Relaxed structures: Hg0.0625Mg0.9375S0.375Se0.625/Hg0.125Zn0.25Cd0.625S0.875Te0.125 on MgSe0.875Te0.125(001)

Each layer is strained to the substrate's lattice, and an alloy is one quasirandom cell.

Bulk Hg0.0625Mg0.9375S0.375Se0.625, strained in its (001) plane (1 Hg, 15 Mg, 6 S and 10 Se atoms), relaxed in r2SCAN+rVV10:
32
Lattice="8.4839 0 0 0 8.4839 0 0 0 11.1918" pbc="T T T"
Hg 8.481 0.008 0.58
Mg 8.479 4.24 0.578
Mg 4.247 4.315 0.632
Mg 4.251 8.425 0.59
Se 2.101 4.276 2.062
Se 6.384 4.252 2.057
Se 2.18 8.466 2.116
Se 6.307 8.453 2.114
Mg 2.116 2.145 3.512
Mg 6.363 2.124 3.493
Mg 6.441 6.335 3.551
Mg 2.061 6.358 3.597
Se 4.271 6.357 4.943
S 8.467 6.361 4.944
Se 4.256 2.121 4.957
Se 8.465 2.119 4.96
Mg 8.414 4.318 6.336
Mg 8.412 8.406 6.336
Mg 4.304 4.246 6.399
Mg 4.303 8.474 6.398
Se 2.102 4.273 7.714
S 6.378 4.271 7.73
Se 2.096 8.451 7.725
S 6.381 8.454 7.74
Mg 6.421 2.123 8.988
Mg 2.064 2.123 9.098
Mg 6.361 6.361 9.087
Mg 2.123 6.361 9.199
Se 4.27 2.133 10.429
S 8.457 2.196 10.376
S 8.457 6.287 10.391
S 4.267 6.361 10.437

Bulk Hg0.125Zn0.25Cd0.625S0.875Te0.125, strained in its (001) plane (10 Cd, 2 Hg, 14 S, 2 Te and 4 Zn atoms), relaxed in r2SCAN+rVV10:
32
Lattice="8.4839 0 0 0 8.4839 0 0 0 11.1248" pbc="T T T"
Zn 4.319 0.011 0.775
Hg 8.323 0.05 0.759
Cd 4.303 4.249 0.777
Cd 8.446 4.09 1.007
S 2.259 0.05 1.948
S 6.206 0.022 2.245
S 2.184 4.204 2.151
S 6.32 4.219 2.347
Hg 2.107 6.443 3.342
Cd 2.14 2.068 3.48
Zn 6.326 2.103 3.49
Zn 6.33 6.383 3.456
S 4.354 2.15 4.743
S 8.361 2.147 4.718
S 4.344 6.337 4.698
S 8.357 6.345 4.674
Cd 4.189 8.478 6.035
Cd 0.061 8.468 6.072
Cd 4.273 4.253 6.157
Cd 8.418 4.274 6.211
S 2.145 0.039 7.534
S 2.141 4.216 7.561
S 6.301 4.348 7.717
Te 6.344 8.415 7.737
Cd 2.354 6.393 8.927
Cd 2.184 2.109 9.062
Zn 6.18 6.218 9.116
Cd 6.35 2.285 9.207
Te 8.451 6.245 10.398
S 0.052 2.172 10.49
S 4.239 2.022 10.614
S 4.348 6.456 10.552

A superlattice of the two layers (13 Cd, 6 Hg, 22 Mg, 29 S, 17 Se, 2 Te and 7 Zn atoms), relaxed in r2SCAN:
96
Lattice="8.4839 0 0 0 8.4839 0 0 0 33.5282" pbc="T T T"
Mg 8.438 4.225 0.477
Mg 4.276 4.243 0.589
Mg 4.291 8.442 0.611
Hg 8.429 8.481 0.62
Se 2.083 4.244 1.964
Se 6.396 4.244 2.038
Se 2.178 8.455 2.082
Se 6.293 8.458 2.184
Mg 2.116 2.142 3.472
Mg 6.37 2.153 3.503
Mg 2.053 6.316 3.524
Mg 6.428 6.309 3.551
Se 0 2.121 4.944
Se 4.245 2.126 4.941
Se 4.246 6.342 4.923
S 8.478 6.346 4.916
Mg 8.428 4.311 6.316
Mg 8.425 8.4 6.298
Mg 4.308 4.242 6.389
Mg 4.308 8.469 6.373
Se 2.105 4.265 7.708
S 6.389 4.265 7.709
Se 2.098 8.457 7.715
S 6.393 8.455 7.717
Mg 6.438 2.124 8.984
Mg 2.06 2.124 9.101
Mg 6.374 6.355 9.06
Mg 2.123 6.357 9.174
Se 4.278 2.136 10.413
S 8.462 2.212 10.392
S 8.464 6.278 10.388
S 4.275 6.355 10.405
Mg 4.259 8.416 11.744
Hg 0.01 0.003 11.769
Mg 0.002 4.25 11.799
Mg 4.257 4.319 11.8
Se 2.138 4.278 13.276
Se 6.365 4.281 13.268
Se 2.207 8.462 13.286
Se 6.302 8.463 13.275
Mg 2.189 2.123 14.7
Mg 6.336 2.124 14.654
Mg 2.1 6.378 14.793
Mg 6.418 6.38 14.751
Se 8.48 2.157 16.031
S 8.478 6.374 16.069
Se 4.289 2.01 16.195
Se 4.285 6.49 16.199
Cd 4.323 4.251 17.622
Cd 8.393 4.312 17.565
Hg 8.354 8.479 17.571
Zn 4.297 0.005 17.668
S 2.221 0.036 18.816
S 2.096 4.237 18.849
S 6.247 0.002 19.065
S 6.383 4.258 19.121
Cd 2.077 2.138 20.245
Hg 2.113 6.386 20.202
Zn 6.362 2.128 20.282
Zn 6.347 6.372 20.296
S 4.337 2.18 21.492
S 4.35 6.34 21.541
S 8.361 6.349 21.542
S 8.351 2.163 21.571
Cd 4.183 0.04 22.843
Cd 0.058 8.482 22.931
Cd 4.275 4.238 22.999
Cd 8.409 4.28 23.083
S 2.153 0.046 24.384
S 2.143 4.21 24.42
S 6.289 4.337 24.586
Te 6.325 8.423 24.584
Cd 2.327 6.394 25.789
Cd 2.167 2.106 25.938
Zn 6.172 6.221 25.978
Cd 6.344 2.274 26.096
Te 8.438 6.235 27.291
S 0.045 2.18 27.398
S 4.333 6.447 27.414
S 4.223 2.018 27.496
Hg 8.312 0.046 28.785
Cd 4.268 4.251 28.788
Zn 4.303 8.478 28.774
Cd 8.449 4.095 29.072
S 2.26 0.016 29.972
S 2.19 4.198 30.237
S 6.178 0.006 30.257
S 6.282 4.204 30.376
Cd 2.2 2.014 31.526
Zn 6.277 2.075 31.527
Zn 6.309 6.375 31.499
Hg 2.16 6.458 31.456
S 8.358 2.132 32.675
S 8.342 6.325 32.688
S 4.376 6.36 32.845
S 4.362 2.082 32.905
